Relaxed structures from a DFT study of vinyltrimethylsilane adsorbed on hydroxylated α-Al2O3(0001), with 15.3 bridging OH per nm²

They can include metastable forms and reference structures, such as a clean host or a free molecule. Learned potentials proposed many of the starting structures, and made any amorphous part.

The free adsorbate (C5H12Si), relaxed in r2SCAN+rVV10:
18
C5H12Si
C 1.936 -1.465 -0.829
C 1.548 -0.543 0.053
Si -0.166 0.189 0.144
C -0.89 -0.164 1.835
C -1.242 -0.565 -1.186
C -0.05 2.043 -0.097
H 2.945 -1.866 -0.849
H 1.254 -1.861 -1.577
H 2.294 -0.198 0.77
H -1.881 0.285 1.939
H -0.259 0.243 2.628
H -0.988 -1.237 2.007
H -1.331 -1.647 -1.066
H -0.844 -0.37 -2.184
H -2.25 -0.146 -1.146
H 0.601 2.499 0.652
H 0.354 2.29 -1.081
H -1.033 2.513 -0.01

A slab (Al49C5H33O84Si), relaxed in r2SCAN+rVV10 with the first 35 atoms held:
172
Lattice="12.5758 0 0 -6.2879 10.891 0 0 0 28" pbc="T T F"
Al 0.001 0 5
Al 8.085 1.556 5
Al 3.594 3.112 5
Al -0.897 4.668 5
Al 7.187 6.224 5
Al 2.696 7.78 5
Al -1.796 9.335 5
O 11.002 0.59 5.137
O 1.299 1.069 5.137
O 3.871 1.453 5.137
O 6.511 2.146 5.137
O 9.383 2.625 5.137
O -0.621 3.009 5.137
O 2.019 3.702 5.137
O 4.892 4.181 5.137
O 7.464 4.565 5.137
O -2.472 5.258 5.137
O 0.401 5.737 5.137
O 2.972 6.121 5.137
O 5.612 6.814 5.137
O -4.091 7.293 5.137
O -1.519 7.677 5.137
O 1.121 8.369 5.137
O 3.994 8.848 5.137
O 6.565 9.233 5.137
O -3.37 9.925 5.137
O -0.498 10.404 5.137
O 2.074 10.789 5.137
Al 5.391 1.038 6.002
Al 0.899 2.594 6.002
Al 8.984 4.149 6.002
Al 4.492 5.705 6.002
Al 0.001 7.261 6.002
Al -4.49 8.817 6.002
Al 3.594 10.373 6.002
Al 2.696 0.519 6.281
Al 10.78 2.075 6.281
Al 6.289 3.631 6.281
Al 1.797 5.187 6.281
Al -2.694 6.742 6.281
Al 5.39 8.298 6.281
Al 0.899 9.854 6.281
O 4.275 0.066 7.281
O 6.788 0.56 7.277
O 9.598 0.933 7.278
O -0.216 1.622 7.28
O 2.297 2.116 7.278
O 5.106 2.49 7.279
O 7.868 3.177 7.281
O 10.382 3.671 7.279
O 0.615 4.045 7.28
O 3.377 4.734 7.281
O 5.891 5.227 7.279
O 8.7 5.601 7.279
O -1.114 6.289 7.282
O 1.399 6.782 7.279
O 4.208 7.157 7.28
O 6.97 7.844 7.28
O -3.092 8.338 7.278
O -0.283 8.712 7.279
O 2.479 9.4 7.28
O 4.992 9.894 7.277
O -4.774 10.268 7.278
Al -6.287 10.89 8.148
Al 8.085 1.554 8.15
Al 3.594 3.111 8.152
Al -0.897 4.666 8.153
Al 7.188 6.222 8.151
Al 2.696 7.778 8.151
Al -1.795 9.334 8.151
Al 5.387 1.04 8.611
Al 0.895 2.595 8.612
Al 8.98 4.15 8.612
Al 4.489 5.707 8.612
Al -0.002 7.261 8.612
Al -4.493 8.817 8.611
Al 3.591 10.374 8.61
O 8.357 0.119 9.458
O 11.187 0.477 9.466
O 1.114 0.964 9.463
O 3.869 1.678 9.464
O 6.693 2.035 9.468
O 9.195 2.519 9.465
O -0.624 3.232 9.465
O 2.202 3.591 9.469
O 4.705 4.077 9.467
O 7.462 4.789 9.465
O -2.289 5.145 9.47
O 0.213 5.633 9.469
O 2.97 6.345 9.465
O 5.796 6.702 9.469
O 8.299 7.188 9.467
O -1.521 7.9 9.465
O 1.304 8.257 9.469
O 3.807 8.745 9.467
O 6.564 9.455 9.461
O -3.186 9.813 9.467
O -0.686 10.3 9.465
Al 2.697 0.518 10.387
Al 10.778 2.072 10.389
Al 6.289 3.629 10.387
Al 1.798 5.187 10.388
Al -2.693 6.741 10.387
Al 5.391 8.298 10.387
Al 0.897 9.854 10.382
Al 12.558 0.019 10.715
Al 8.064 1.576 10.721
Al 3.57 3.132 10.723
Al -0.921 4.685 10.726
Al 7.164 6.244 10.723
Al 2.674 7.802 10.723
Al -1.819 9.356 10.722
O 6.936 0.444 11.606
O 9.607 1.095 11.556
O -0.418 1.545 11.619
O 2.444 2 11.609
H 0.334 2.162 11.639
O 5.111 2.657 11.57
O 7.661 3.096 11.631
O -2.05 3.554 11.608
O 0.622 4.212 11.569
O 3.17 4.654 11.63
O 6.041 5.111 11.612
O 8.705 5.768 11.57
O -1.321 6.208 11.631
O 1.551 6.671 11.614
O 4.215 7.327 11.569
O 6.765 7.766 11.631
O -2.942 8.223 11.612
H 7.519 8.38 11.648
O -0.277 8.88 11.569
O 2.275 9.329 11.626
O 5.151 9.781 11.613
H 3.02 9.956 11.622
O -4.765 10.434 11.561
O -2.218 10.877 11.629
H 4.822 0.602 11.65
H 8.419 3.706 11.652
H 3.923 5.269 11.65
H -0.567 6.822 11.652
H 7.338 0.163 12.43
H 2.827 1.712 12.441
H -1.686 3.259 12.445
H 6.443 4.824 12.435
H 1.951 6.384 12.439
H -2.539 7.935 12.435
H 5.559 9.48 12.429
H 9.752 1.29 12.485
H 5.27 2.927 12.474
H 0.789 4.468 12.476
H 8.871 6.034 12.473
H 4.38 7.578 12.478
H -0.115 9.151 12.472
H -4.602 10.674 12.473
H -0.052 0.553 13.688
H 3.668 9.218 13.783
H 8.249 -0.001 14.371
H 7.928 1.818 14.407
C 8.606 0.996 14.623
C 0.091 0.212 14.717
H -5.521 10.242 14.726
H 4.821 8.305 14.784
C 4.045 9.078 14.8
C 9.82 1.17 15.152
H 0.581 1.021 15.268
H 10.116 2.195 15.387
H 3.22 8.699 15.408
Si 4.735 10.672 15.503
C 4.962 10.503 17.355
H 5.696 9.727 17.587
H 11.605 0.546 17.797
H 4.025 10.235 17.847

A slab (Al49C5H33O84Si), relaxed in r2SCAN+rVV10 with the first 35 atoms held:
172
Lattice="12.5758 0 0 -6.2879 10.891 0 0 0 28" pbc="T T F"
Al 0.001 0 5
Al 8.085 1.556 5
Al 3.594 3.112 5
Al -0.897 4.668 5
Al 7.187 6.224 5
Al 2.696 7.78 5
Al -1.796 9.335 5
O 11.002 0.59 5.137
O 1.299 1.069 5.137
O 3.871 1.453 5.137
O 6.511 2.146 5.137
O 9.383 2.625 5.137
O -0.621 3.009 5.137
O 2.019 3.702 5.137
O 4.892 4.181 5.137
O 7.464 4.565 5.137
O -2.472 5.258 5.137
O 0.401 5.737 5.137
O 2.972 6.121 5.137
O 5.612 6.814 5.137
O -4.091 7.293 5.137
O -1.519 7.677 5.137
O 1.121 8.369 5.137
O 3.994 8.848 5.137
O 6.565 9.233 5.137
O -3.37 9.925 5.137
O -0.498 10.404 5.137
O 2.074 10.789 5.137
Al 5.391 1.038 6.002
Al 0.899 2.594 6.002
Al 8.984 4.149 6.002
Al 4.492 5.705 6.002
Al 0.001 7.261 6.002
Al -4.49 8.817 6.002
Al 3.594 10.373 6.002
Al 2.696 0.519 6.281
Al 10.78 2.075 6.281
Al 6.289 3.631 6.281
Al 1.797 5.187 6.281
Al -2.694 6.742 6.281
Al 5.39 8.298 6.281
Al 0.899 9.854 6.281
O 4.276 0.066 7.281
O 6.789 0.559 7.278
O 9.598 0.933 7.279
O -0.217 1.621 7.28
O 2.297 2.115 7.278
O 5.106 2.489 7.279
O 7.868 3.178 7.281
O 10.382 3.671 7.278
O 0.615 4.045 7.279
O 3.377 4.733 7.281
O 5.891 5.227 7.279
O 8.699 5.601 7.279
O -1.114 6.289 7.281
O 1.399 6.782 7.279
O 4.208 7.156 7.279
O 6.97 7.845 7.281
O -3.092 8.338 7.278
O -0.283 8.712 7.279
O 2.479 9.4 7.28
O 4.992 9.894 7.277
O -4.774 10.268 7.278
Al -6.287 10.889 8.149
Al 8.086 1.555 8.151
Al 3.594 3.11 8.152
Al -0.897 4.666 8.152
Al 7.188 6.222 8.151
Al 2.696 7.778 8.15
Al -1.795 9.334 8.15
Al 5.387 1.039 8.611
Al 0.895 2.594 8.612
Al 8.981 4.15 8.611
Al 4.489 5.706 8.612
Al -0.002 7.26 8.612
Al -4.493 8.818 8.611
Al 3.591 10.374 8.61
O 8.36 0.121 9.463
O 11.185 0.476 9.468
O 1.114 0.963 9.463
O 3.869 1.677 9.464
O 6.694 2.033 9.469
O 9.195 2.519 9.463
O -0.624 3.233 9.463
O 2.203 3.59 9.469
O 4.705 4.076 9.467
O 7.462 4.789 9.465
O -2.289 5.147 9.468
O 0.214 5.632 9.468
O 2.971 6.344 9.465
O 5.795 6.702 9.469
O 8.299 7.189 9.467
O -1.52 7.9 9.464
O 1.304 8.257 9.467
O 3.807 8.744 9.466
O 6.562 9.455 9.461
O -3.185 9.812 9.466
O -0.684 10.3 9.466
Al 2.697 0.517 10.387
Al 10.778 2.073 10.388
Al 6.289 3.629 10.386
Al 1.797 5.185 10.388
Al -2.693 6.74 10.387
Al 5.391 8.298 10.387
Al 0.898 9.853 10.383
Al 12.558 0.021 10.716
Al 8.065 1.575 10.723
Al 3.571 3.131 10.724
Al -0.921 4.685 10.726
Al 7.163 6.245 10.722
Al 2.673 7.799 10.721
Al -1.818 9.356 10.722
O 6.943 0.442 11.617
O 9.604 1.104 11.575
O -0.419 1.546 11.615
O 2.444 1.998 11.608
H 0.328 2.169 11.637
O 5.113 2.654 11.569
O 7.662 3.1 11.627
O 10.521 3.557 11.596
H 8.418 3.712 11.64
O 0.622 4.21 11.568
O 3.17 4.653 11.63
O 6.038 5.112 11.61
O 8.703 5.772 11.576
O -1.321 6.208 11.631
O 1.549 6.668 11.611
O 4.213 7.329 11.573
O 6.765 7.767 11.629
O -2.939 8.222 11.614
H 7.517 8.382 11.644
O -0.275 8.88 11.568
O 2.276 9.326 11.621
O 5.149 9.782 11.616
H 3.025 9.946 11.622
O -4.764 10.43 11.558
O -2.219 10.876 11.629
H 4.821 0.601 11.653
H 3.924 5.267 11.653
H -0.566 6.821 11.651
H 7.359 0.143 12.429
H 2.822 1.71 12.442
H 6.435 4.826 12.435
H 1.945 6.383 12.438
H -2.531 7.936 12.434
H 5.558 9.49 12.435
H 9.757 1.405 12.474
H 5.278 2.914 12.474
H -1.738 3.28 12.459
H 0.788 4.459 12.476
H 8.858 6.068 12.472
H 4.369 7.607 12.475
H -0.111 9.148 12.472
H -4.586 10.647 12.473
H 0.115 0.613 13.663
H 3.499 10.152 13.827
H 8.88 3.529 14.262
H 8.463 1.751 14.43
C 9.208 2.534 14.55
C 0.184 0.354 14.723
H -5.749 10.216 14.827
C 3.601 10.16 14.915
C 10.438 2.275 15.002
H -1.457 3.125 15.092
H 0.927 1.012 15.183
H 3.957 9.171 15.22
H 2.604 10.288 15.346
Si 11.075 0.588 15.503
C 11.224 0.527 17.37
H -0.701 1.321 17.742
H 5.359 10.464 17.695
H 10.25 0.643 17.85

A slab (Al49C5H33O84Si), relaxed in r2SCAN+rVV10 with the first 35 atoms held:
172
Lattice="12.5758 0 0 -6.2879 10.891 0 0 0 28" pbc="T T F"
Al 0.001 0 5
Al 8.085 1.556 5
Al 3.594 3.112 5
Al -0.897 4.668 5
Al 7.187 6.224 5
Al 2.696 7.78 5
Al -1.796 9.335 5
O 11.002 0.59 5.137
O 1.299 1.069 5.137
O 3.871 1.453 5.137
O 6.511 2.146 5.137
O 9.383 2.625 5.137
O -0.621 3.009 5.137
O 2.019 3.702 5.137
O 4.892 4.181 5.137
O 7.464 4.565 5.137
O -2.472 5.258 5.137
O 0.401 5.737 5.137
O 2.972 6.121 5.137
O 5.612 6.814 5.137
O -4.091 7.293 5.137
O -1.519 7.677 5.137
O 1.121 8.369 5.137
O 3.994 8.848 5.137
O 6.565 9.233 5.137
O -3.37 9.925 5.137
O -0.498 10.404 5.137
O 2.074 10.789 5.137
Al 5.391 1.038 6.002
Al 0.899 2.594 6.002
Al 8.984 4.149 6.002
Al 4.492 5.705 6.002
Al 0.001 7.261 6.002
Al -4.49 8.817 6.002
Al 3.594 10.373 6.002
Al 2.696 0.519 6.281
Al 10.78 2.075 6.281
Al 6.289 3.631 6.281
Al 1.797 5.187 6.281
Al -2.694 6.743 6.281
Al 5.39 8.298 6.281
Al 0.899 9.854 6.281
O 4.276 0.066 7.281
O 6.789 0.559 7.278
O 9.598 0.933 7.279
O -0.217 1.621 7.28
O 2.297 2.116 7.278
O 5.106 2.489 7.279
O 7.868 3.177 7.281
O 10.382 3.671 7.278
O 0.615 4.045 7.279
O 3.377 4.733 7.282
O 5.89 5.227 7.279
O 8.699 5.601 7.28
O -1.114 6.289 7.281
O 1.399 6.783 7.279
O 4.208 7.156 7.28
O 6.97 7.844 7.28
O -3.092 8.338 7.278
O -0.283 8.712 7.279
O 2.479 9.4 7.281
O 4.992 9.894 7.277
O -4.775 10.267 7.278
Al -6.287 10.889 8.149
Al 8.086 1.555 8.15
Al 3.594 3.11 8.153
Al -0.896 4.667 8.151
Al 7.187 6.222 8.151
Al 2.697 7.778 8.152
Al -1.795 9.334 8.151
Al 5.386 1.038 8.612
Al 0.896 2.594 8.611
Al 8.98 4.15 8.611
Al 4.489 5.705 8.612
Al -0.002 7.262 8.611
Al -4.493 8.818 8.611
Al 3.591 10.373 8.611
O 8.36 0.121 9.463
O 11.184 0.476 9.469
O 1.112 0.962 9.46
O 3.868 1.677 9.464
O 6.694 2.034 9.468
O 9.197 2.521 9.466
O -0.623 3.233 9.464
O 2.201 3.59 9.47
O 4.705 4.076 9.468
O 7.462 4.789 9.464
O -2.289 5.146 9.469
O 0.214 5.633 9.466
O 2.971 6.344 9.465
O 5.796 6.701 9.469
O 8.298 7.189 9.467
O -1.52 7.9 9.464
O 1.306 8.257 9.469
O 3.807 8.744 9.467
O 6.562 9.454 9.46
O -3.185 9.811 9.466
O -0.683 10.299 9.465
Al 2.694 0.515 10.388
Al 10.78 2.072 10.387
Al 6.288 3.63 10.387
Al 1.798 5.185 10.388
Al -2.694 6.742 10.386
Al 5.391 8.297 10.386
Al 0.901 9.853 10.386
Al 12.56 0.016 10.718
Al 8.062 1.576 10.72
Al 3.57 3.13 10.726
Al -0.921 4.688 10.722
Al 7.164 6.245 10.723
Al 2.674 7.8 10.723
Al -1.817 9.356 10.722
O 6.94 0.443 11.611
H 4.824 0.606 11.642
O 9.601 1.104 11.573
O -0.415 1.544 11.616
O 2.439 1.999 11.604
H 0.341 2.155 11.626
O 5.113 2.654 11.569
O 7.662 3.097 11.629
O -2.041 3.553 11.616
H 8.415 3.712 11.649
O 0.619 4.218 11.572
O 3.171 4.652 11.63
O 6.041 5.111 11.612
O 8.706 5.768 11.569
O -1.321 6.21 11.629
O 1.55 6.667 11.613
H -0.566 6.823 11.648
O 4.215 7.325 11.569
O 6.765 7.767 11.63
O -2.939 8.223 11.615
H 7.516 8.385 11.649
O -0.275 8.878 11.567
O 2.272 9.321 11.63
O 5.148 9.779 11.614
O -4.766 10.435 11.561
O -2.214 10.88 11.622
H 3.925 5.266 11.651
H 3.024 9.937 11.659
H 7.342 0.157 12.434
H 2.799 1.693 12.441
H -1.635 3.265 12.437
H 6.439 4.824 12.437
H 1.951 6.379 12.437
H -2.528 7.924 12.431
H 5.557 9.483 12.432
H 9.732 1.387 12.478
H 5.28 2.912 12.475
H 0.767 4.505 12.474
H 8.873 6.03 12.473
H 4.379 7.591 12.473
H -0.099 9.135 12.472
H -4.6 10.657 12.481
H 11.283 0.622 13.643
H 1.01 2.775 13.779
H -2.767 10.33 14.33
C 2.793 0.186 14.627
H 3.145 1.216 14.604
C 11.188 0.665 14.731
C 0.794 2.83 14.849
H 10.411 1.391 14.988
H 0.008 3.575 15.005
H -5.02 9.721 14.991
C -4.747 10.779 14.986
H 4.566 10.579 15.089
H 1.691 3.191 15.357
Si 0.253 1.155 15.482
C 0.108 1.176 17.35
H 12.4 0.195 17.737
H -0.652 1.893 17.674
H 1.055 1.456 17.816

A slab (Al49C5H33O84Si), relaxed in r2SCAN+rVV10 with the first 35 atoms held:
172
Lattice="12.5758 0 0 -6.2879 10.891 0 0 0 28" pbc="T T F"
Al 0.001 0 5
Al 8.085 1.556 5
Al 3.594 3.112 5
Al -0.897 4.668 5
Al 7.187 6.224 5
Al 2.696 7.78 5
Al -1.796 9.335 5
O 11.002 0.59 5.137
O 1.299 1.069 5.137
O 3.871 1.453 5.137
O 6.511 2.146 5.137
O 9.383 2.625 5.137
O -0.621 3.009 5.137
O 2.019 3.702 5.137
O 4.892 4.181 5.137
O 7.464 4.565 5.137
O -2.472 5.258 5.137
O 0.401 5.737 5.137
O 2.972 6.121 5.137
O 5.612 6.814 5.137
O -4.091 7.293 5.137
O -1.519 7.677 5.137
O 1.121 8.369 5.137
O 3.994 8.848 5.137
O 6.565 9.233 5.137
O -3.37 9.925 5.137
O -0.498 10.404 5.137
O 2.074 10.789 5.137
Al 5.391 1.038 6.002
Al 0.899 2.594 6.002
Al 8.984 4.149 6.002
Al 4.492 5.705 6.002
Al 0.001 7.261 6.002
Al -4.49 8.817 6.002
Al 3.594 10.373 6.002
Al 2.696 0.519 6.281
Al 10.78 2.075 6.28
Al 6.289 3.631 6.281
Al 1.797 5.187 6.281
Al -2.694 6.743 6.281
Al 5.39 8.298 6.281
Al 0.899 9.854 6.281
O 4.276 0.066 7.281
O 6.789 0.559 7.278
O 9.597 0.933 7.278
O -0.216 1.622 7.279
O 2.298 2.115 7.278
O 5.106 2.489 7.28
O 7.868 3.178 7.281
O 10.382 3.671 7.278
O 0.615 4.045 7.279
O 3.377 4.733 7.282
O 5.891 5.227 7.279
O 8.7 5.601 7.279
O -1.114 6.289 7.281
O 1.399 6.783 7.279
O 4.208 7.156 7.279
O 6.971 7.844 7.28
O -3.092 8.338 7.278
O -0.283 8.712 7.279
O 2.478 9.401 7.281
O 4.991 9.894 7.277
O -4.774 10.268 7.278
Al -6.287 10.89 8.148
Al 8.086 1.555 8.151
Al 3.594 3.11 8.153
Al -0.896 4.666 8.151
Al 7.187 6.222 8.15
Al 2.697 7.778 8.152
Al -1.795 9.334 8.151
Al 5.386 1.039 8.613
Al 0.896 2.594 8.612
Al 8.98 4.151 8.611
Al 4.489 5.705 8.612
Al -0.001 7.262 8.611
Al -4.493 8.819 8.611
Al 3.59 10.374 8.611
O 8.361 0.121 9.464
O 11.184 0.479 9.465
O 1.113 0.962 9.461
O 3.868 1.676 9.466
O 6.694 2.034 9.469
O 9.196 2.521 9.466
O -0.623 3.233 9.463
O 2.203 3.589 9.469
O 4.705 4.076 9.468
O 7.462 4.79 9.464
O -2.288 5.146 9.468
O 0.215 5.632 9.467
O 2.971 6.344 9.465
O 5.796 6.702 9.469
O 8.3 7.189 9.466
O -1.519 7.9 9.464
O 1.305 8.257 9.47
O 3.806 8.743 9.465
O 6.56 9.454 9.457
O -3.185 9.812 9.469
O -0.683 10.3 9.467
Al 2.694 0.516 10.393
Al 10.78 2.074 10.386
Al 6.289 3.631 10.388
Al 1.799 5.185 10.387
Al -2.692 6.742 10.384
Al 5.389 8.298 10.385
Al 0.901 9.853 10.386
Al 12.557 0.018 10.714
Al 8.062 1.577 10.722
Al 3.571 3.129 10.726
Al -0.919 4.687 10.723
Al 7.166 6.245 10.721
Al 2.674 7.8 10.724
Al -1.816 9.357 10.722
O 6.94 0.443 11.612
H 4.822 0.604 11.649
O 9.602 1.105 11.572
O -0.418 1.543 11.616
O 2.44 1.999 11.607
H 0.339 2.153 11.643
O 5.114 2.656 11.569
O 7.662 3.099 11.629
O -2.044 3.555 11.611
H 8.416 3.713 11.649
O 0.622 4.212 11.569
O 3.171 4.653 11.631
O 6.042 5.115 11.613
O 8.708 5.768 11.567
O -1.319 6.209 11.629
O 1.551 6.666 11.613
H -0.563 6.821 11.648
O 4.216 7.326 11.57
O 6.77 7.772 11.624
O -2.935 8.221 11.616
H 7.517 8.395 11.631
O -0.275 8.878 11.569
O 2.274 9.322 11.631
O 5.134 9.785 11.597
H 3.028 9.935 11.65
O -4.77 10.434 11.555
O -2.217 10.877 11.63
H 3.925 5.266 11.651
H 7.345 0.156 12.434
H 2.799 1.704 12.447
H -1.653 3.268 12.44
H 6.438 4.826 12.438
H 1.951 6.377 12.436
H -2.513 7.918 12.424
H 5.491 9.513 12.445
H 9.748 1.372 12.48
H 5.28 2.911 12.476
H 0.789 4.47 12.474
H 8.881 6.022 12.473
H 4.381 7.577 12.48
H -0.103 9.14 12.472
H -4.615 10.619 12.484
H 11.436 0.663 13.665
H 6.01 8.187 13.89
H -4.261 8.709 14.161
H -2.918 9.961 14.281
C -3.945 9.689 14.51
C 11.197 0.53 14.724
H 10.141 0.256 14.817
H 4.5 8.275 14.825
C 5.585 8.405 14.876
C -4.79 10.513 15.134
H 11.338 1.495 15.22
H 1.887 0.596 15.439
Si 5.998 10.12 15.517
H 5.972 7.641 15.556
C 5.748 10.166 17.372
H 4.704 9.968 17.63
H 12.296 0.254 17.781
H 6.365 9.419 17.876

A slab (Al49H21O84), relaxed in r2SCAN+rVV10 with the first 35 atoms held:
154
Lattice="12.5758 0 0 -6.2879 10.891 0 0 0 24" pbc="T T F"
Al 0.001 0 5
Al 8.085 1.556 5
Al 3.594 3.112 5
Al -0.897 4.668 5
Al 7.187 6.224 5
Al 2.696 7.78 5
Al -1.796 9.335 5
O 11.002 0.59 5.137
O 1.299 1.069 5.137
O 3.871 1.453 5.137
O 6.511 2.146 5.137
O 9.383 2.625 5.137
O -0.621 3.009 5.137
O 2.019 3.702 5.137
O 4.892 4.181 5.137
O 7.464 4.565 5.137
O -2.472 5.258 5.137
O 0.401 5.737 5.137
O 2.972 6.121 5.137
O 5.612 6.814 5.137
O -4.091 7.293 5.137
O -1.519 7.677 5.137
O 1.121 8.369 5.137
O 3.994 8.848 5.137
O 6.565 9.233 5.137
O -3.37 9.925 5.137
O -0.498 10.404 5.137
O 2.074 10.789 5.137
Al 5.391 1.038 6.002
Al 0.899 2.594 6.002
Al 8.984 4.149 6.002
Al 4.492 5.705 6.002
Al 0.001 7.261 6.002
Al -4.49 8.817 6.002
Al 3.594 10.373 6.002
Al 2.696 0.519 6.279
Al 10.78 2.075 6.279
Al 6.289 3.631 6.279
Al 1.797 5.187 6.279
Al -2.694 6.743 6.279
Al 5.39 8.299 6.279
Al 0.899 9.854 6.279
O 4.276 0.066 7.279
O 6.789 0.559 7.276
O 9.598 0.933 7.277
O -0.216 1.621 7.279
O 2.297 2.115 7.276
O 5.106 2.489 7.277
O 7.869 3.177 7.279
O 10.382 3.671 7.276
O 0.615 4.045 7.277
O 3.377 4.733 7.279
O 5.89 5.227 7.276
O 8.699 5.601 7.277
O -1.114 6.289 7.279
O 1.399 6.783 7.277
O 4.208 7.156 7.277
O 6.97 7.845 7.279
O -3.092 8.339 7.277
O -0.284 8.712 7.277
O 2.479 9.4 7.279
O 4.992 9.895 7.277
O -4.775 10.268 7.277
Al 8.086 1.555 8.149
Al 3.595 3.111 8.149
Al -0.897 4.666 8.149
Al 7.188 6.222 8.149
Al 2.696 7.778 8.149
Al -1.795 9.334 8.149
Al -6.287 10.89 8.149
Al 5.387 1.038 8.61
Al 0.896 2.594 8.61
Al 8.98 4.151 8.61
Al 4.489 5.706 8.61
Al -0.002 7.262 8.61
Al -4.494 8.817 8.61
Al 3.591 10.373 8.61
O 8.361 0.121 9.461
O 11.185 0.478 9.465
O 1.111 0.965 9.464
O 3.868 1.677 9.461
O 6.695 2.034 9.464
O 9.197 2.521 9.464
O -0.623 3.233 9.46
O 2.203 3.59 9.465
O 4.705 4.076 9.463
O 7.461 4.788 9.46
O -2.288 5.146 9.465
O 0.214 5.632 9.463
O 2.97 6.344 9.461
O 5.796 6.701 9.466
O 8.298 7.187 9.464
O -1.521 7.9 9.461
O 1.305 8.258 9.465
O 3.807 8.743 9.463
O 6.563 9.456 9.461
O -3.187 9.813 9.465
O -0.684 10.3 9.463
Al 2.696 0.517 10.383
Al 10.781 2.074 10.383
Al 6.289 3.63 10.383
Al 1.798 5.185 10.383
Al -2.694 6.741 10.383
Al 5.391 8.297 10.384
Al 0.9 9.853 10.383
Al 12.553 0.02 10.72
Al 8.063 1.576 10.718
Al 3.571 3.132 10.719
Al -0.92 4.688 10.719
Al 7.165 6.244 10.721
Al 2.673 7.8 10.72
Al -1.818 9.356 10.721
O 6.938 0.444 11.607
H 4.822 0.601 11.646
O 9.603 1.102 11.568
O -0.422 1.543 11.625
O 2.446 1.999 11.607
H 0.335 2.153 11.643
O 5.112 2.655 11.564
O 7.662 3.098 11.625
O -2.042 3.554 11.609
H 8.416 3.711 11.644
O 0.621 4.211 11.563
O 3.169 4.652 11.626
O 6.04 5.11 11.608
H 3.922 5.267 11.647
O 8.707 5.765 11.562
O -1.322 6.208 11.625
O 1.548 6.667 11.607
H -0.57 6.824 11.648
O 4.214 7.321 11.564
O 6.762 7.765 11.626
O -2.944 8.223 11.606
H 7.514 8.382 11.65
O -0.277 8.878 11.564
O 2.272 9.321 11.626
O 5.138 9.779 11.605
O -4.77 10.435 11.566
O -2.22 10.877 11.625
H 3.023 9.938 11.651
H 7.334 0.158 12.433
H 2.848 1.712 12.431
H -1.63 3.265 12.427
H 6.439 4.822 12.432
H 1.944 6.38 12.433
H -2.555 7.938 12.436
H 5.526 9.499 12.438
H 9.761 1.391 12.466
H 5.282 2.911 12.47
H 0.794 4.463 12.469
H 8.886 6.004 12.471
H 4.389 7.572 12.47
H -0.104 9.131 12.47
H -4.606 10.705 12.469
